Relaxed surfaces of MoTaO4 (I41md)

Miller indices refer to the conventional cell with roughly a = 6.8 Å, c = 6.3 Å. A slab's termination, or an adsorbate's site, needn't be the most stable one. Unless it was free, the lattice is the bulk crystal's, which may come from another functional.

A (100) slab (16 Mo, 64 O and 16 Ta atoms), relaxed in r2SCAN+U:
96
Lattice="9.2542 0 0 0.6374 9.2197 0 0 0 27.7217" pbc="T T F"
O 8.124 1.207 7.314
O 3.815 5.817 7.314
O 6.098 3.377 7.496
O 1.79 7.986 7.496
Ta 7.17 2.229 8.472
Ta 2.862 6.839 8.472
Mo 9.231 0.018 8.646
O 1.45 1.556 8.646
O 3.281 3.269 8.626
Mo 4.922 4.628 8.646
O 6.396 6.166 8.646
O 8.227 7.879 8.626
O 5.647 0.787 8.667
O 8.718 3.647 8.666
O 1.338 5.397 8.667
O 4.409 8.257 8.666
Mo 3.535 1.173 8.827
Mo 8.481 5.783 8.827
Ta 1.404 3.444 9.042
Ta 6.35 8.054 9.042
O 8.079 1.257 9.992
O 3.771 5.867 9.992
O 6.042 3.44 10.097
O 1.734 8.05 10.097
O 3.451 1.26 10.855
O 1.455 3.4 10.896
O 8.397 5.87 10.855
O 6.401 8.01 10.896
Mo 8.174 1.161 12.044
Ta 6.051 3.425 11.971
Mo 3.865 5.771 12.044
Ta 1.742 8.035 11.971
O 6.072 1.499 12.137
O 7.972 3.274 12.143
O 1.764 6.109 12.137
O 3.664 7.884 12.143
Mo 4.61 0.016 12.209
O 1.063 0.853 12.17
O 4.022 3.61 12.171
Mo 9.556 4.626 12.209
O 6.009 5.463 12.17
O 8.968 8.22 12.171
Ta 2.529 2.246 12.345
Ta 7.475 6.856 12.345
O 1.465 3.383 13.499
O 6.411 7.992 13.499
O 3.502 1.204 13.552
O 8.448 5.814 13.552
O 8.129 1.204 14.17
O 6.092 3.383 14.223
O 3.821 5.814 14.17
O 1.784 7.992 14.223
Ta 7.156 2.246 15.377
Ta 2.848 6.856 15.377
Mo 9.237 0.016 15.512
Mo 4.929 4.626 15.512
O 5.69 0.853 15.552
O 1.445 1.499 15.585
O 3.345 3.274 15.579
O 8.65 3.61 15.551
O 1.382 5.463 15.552
O 6.391 6.109 15.585
O 8.291 7.884 15.579
O 4.341 8.22 15.551
Mo 3.547 1.161 15.678
Mo 8.493 5.771 15.678
Ta 1.424 3.425 15.75
Ta 6.37 8.035 15.75
O 6.082 3.4 16.826
O 1.774 8.01 16.825
O 8.079 1.26 16.867
O 3.77 5.87 16.867
O 1.415 3.44 17.625
O 6.361 8.05 17.625
O 3.452 1.257 17.73
O 8.398 5.867 17.73
Ta 6.032 3.444 18.68
Ta 1.723 8.054 18.68
Mo 8.163 1.173 18.895
Mo 3.854 5.783 18.895
Mo 4.604 0.018 19.076
O 1.02 0.787 19.055
O 6.077 1.556 19.076
O 7.908 3.269 19.096
O 4.091 3.647 19.055
Mo 9.549 4.628 19.076
O 5.965 5.397 19.055
O 1.769 6.166 19.076
O 3.6 7.879 19.096
O 9.036 8.257 19.055
Ta 2.543 2.229 19.249
Ta 7.489 6.839 19.249
O 1.471 3.377 20.226
O 6.417 7.986 20.226
O 3.497 1.207 20.407
O 8.442 5.817 20.407

A (110) slab (24 Mo, 96 O and 24 Ta atoms), relaxed in r2SCAN+U:
144
Lattice="9.5616 0 0 -0.012 12.6196 0 0 0 28.7501" pbc="T T F"
O 6.393 0.083 7.385
O 6.574 3.018 7.403
O 1.604 3.233 7.389
O 1.781 6.169 7.409
O 6.387 6.392 7.385
O 6.568 9.328 7.404
O 1.598 9.543 7.389
O 1.775 12.479 7.409
Ta 6.931 1.504 8.423
Mo 2.397 1.573 8.395
Ta 2.144 4.654 8.426
Mo 7.184 4.734 8.389
Ta 6.925 7.813 8.423
Mo 2.391 7.883 8.395
Ta 2.137 10.963 8.425
Mo 7.178 11.043 8.389
O 8.21 0.17 9.157
O 3.422 3.32 9.161
O 8.204 6.48 9.157
O 3.416 9.63 9.161
O 8.14 3.052 9.384
O 3.359 6.203 9.381
O 8.134 9.362 9.384
O 3.353 12.513 9.381
O 5.647 1.487 9.823
O 0.858 4.64 9.824
O 5.641 7.797 9.823
O 0.852 10.95 9.824
O 0.981 1.739 9.868
O 5.763 4.888 9.863
O 0.975 8.048 9.868
O 5.757 11.198 9.863
Mo 9.542 0.032 10.74
Mo 4.756 3.186 10.741
Mo 9.536 6.342 10.74
Mo 4.75 9.495 10.741
Ta 9.449 3.066 10.804
Ta 4.673 6.219 10.796
Ta 9.443 9.375 10.804
Ta 4.667 12.529 10.796
O 3.817 1.496 11.708
O 8.602 1.648 11.725
O 8.595 4.653 11.714
O 3.823 4.805 11.721
O 3.811 7.805 11.708
O 8.596 7.958 11.725
O 8.589 10.963 11.713
O 3.817 11.115 11.721
O 1.444 0.094 12.249
O 1.407 3.056 12.248
O 6.22 3.248 12.25
O 6.182 6.209 12.248
O 1.438 6.404 12.249
O 1.401 9.365 12.248
O 6.214 9.558 12.25
O 6.176 12.519 12.248
Ta 2.339 1.529 13.158
Mo 7.125 1.572 13.208
Mo 2.348 4.728 13.203
Ta 7.112 4.683 13.162
Ta 2.333 7.839 13.158
Mo 7.119 7.882 13.208
Mo 2.342 11.038 13.203
Ta 7.106 10.992 13.162
O 3.285 0.114 14.074
O 3.306 3.044 14.14
O 8.058 3.268 14.077
O 8.083 6.198 14.139
O 3.279 6.424 14.074
O 3.3 9.354 14.14
O 8.052 9.578 14.077
O 8.077 12.508 14.139
O 0.919 1.466 14.608
O 5.692 4.62 14.609
O 0.913 7.776 14.608
O 5.686 10.93 14.609
O 5.671 1.688 14.676
O 0.891 4.84 14.67
O 5.665 7.998 14.676
O 0.885 11.149 14.67
Mo 9.512 3.147 15.546
Mo 4.731 6.302 15.544
Mo 9.506 9.456 15.546
Mo 4.725 12.612 15.544
Ta 4.724 3.104 15.591
Ta 9.509 6.259 15.582
Ta 4.718 9.413 15.591
Ta 9.503 12.569 15.582
O 8.577 1.471 16.497
O 3.831 1.669 16.502
O 3.793 4.628 16.504
O 8.615 4.826 16.497
O 8.571 7.781 16.497
O 3.825 7.979 16.502
O 3.787 10.938 16.504
O 8.609 11.136 16.497
O 6.215 0.063 17.026
O 6.208 3.071 17.038
O 1.428 3.219 17.027
O 1.423 6.225 17.038
O 6.209 6.373 17.026
O 6.202 9.38 17.038
O 1.422 9.529 17.027
O 1.417 12.535 17.038
Ta 7.062 1.481 17.946
Ta 2.275 4.637 17.948
Ta 7.056 7.79 17.946
Ta 2.269 10.947 17.948
Mo 2.368 1.604 18.012
Mo 7.153 4.758 18.005
Mo 2.362 7.914 18.012
Mo 7.147 11.067 18.005
O 8.159 0.156 18.88
O 8.035 3.055 18.924
O 3.367 3.31 18.885
O 3.245 6.211 18.927
O 8.153 6.465 18.88
O 8.028 9.365 18.924
O 3.361 9.619 18.885
O 3.239 12.521 18.927
O 5.753 1.463 19.366
O 0.964 4.62 19.365
O 5.747 7.772 19.366
O 0.957 10.93 19.365
O 1.035 1.736 19.594
O 5.811 4.89 19.581
O 1.029 8.046 19.594
O 5.805 11.2 19.581
Ta 9.316 3.068 20.326
Ta 4.536 6.22 20.322
Ta 9.31 9.378 20.326
Ta 4.53 12.53 20.322
Mo 4.784 3.139 20.357
Mo 0.003 6.298 20.357
Mo 4.778 9.449 20.357
Mo -0.003 12.608 20.357
O 4.186 1.424 21.344
O 8.958 4.583 21.345
O 4.18 7.734 21.344
O 8.952 10.893 21.345
O 8.773 1.648 21.361
O 3.997 4.8 21.36
O 8.767 7.958 21.361
O 3.991 11.11 21.36
